Relaxed structures: Pmmn Ag3Sn(100) on P63/mmc V2GaC(0001)

1 cell of Ag3Sn(100) on 4 of V2GaC(0001), with [001] along [1-100]; the film is strained by −2.4% and −3.3% in the plane and +3.7% along its normal. The learned potential PET-MAD placed the film on the substrate, for up to three pairs of terminations. DFT then relaxed up to 6 Å on each side of the interface, with the rest of the substrate held and the rest of the film rigid, and the same atoms of each slab alone.

The strained slab of Pmmn Ag3Sn(100) alone (15 Ag and 5 Sn atoms), relaxed in r2SCAN+rVV10:
20
Lattice="0 5.0438 0 -5.8241 0 0 0 0 24" pbc="T T F"
Sn -4.366 4.168 6.929
Ag -1.454 4.16 7.028
Ag -5.816 1.659 7.058
Ag -2.917 1.659 7.057
Ag -4.364 0.851 9.523
Sn -1.453 0.856 9.527
Ag -5.801 3.365 9.509
Ag -2.926 3.365 9.51
Ag -2.903 1.688 12.001
Ag -0.003 1.682 12.001
Sn -4.363 4.189 12
Ag -1.448 4.171 12.001
Ag -4.363 0.823 14.487
Sn -1.454 0.853 14.462
Ag -5.789 3.362 14.498
Ag -2.937 3.362 14.493
Ag -5.816 1.665 16.917
Ag -2.913 1.665 16.915
Ag -1.454 4.166 16.955
Sn -4.364 4.168 17.165
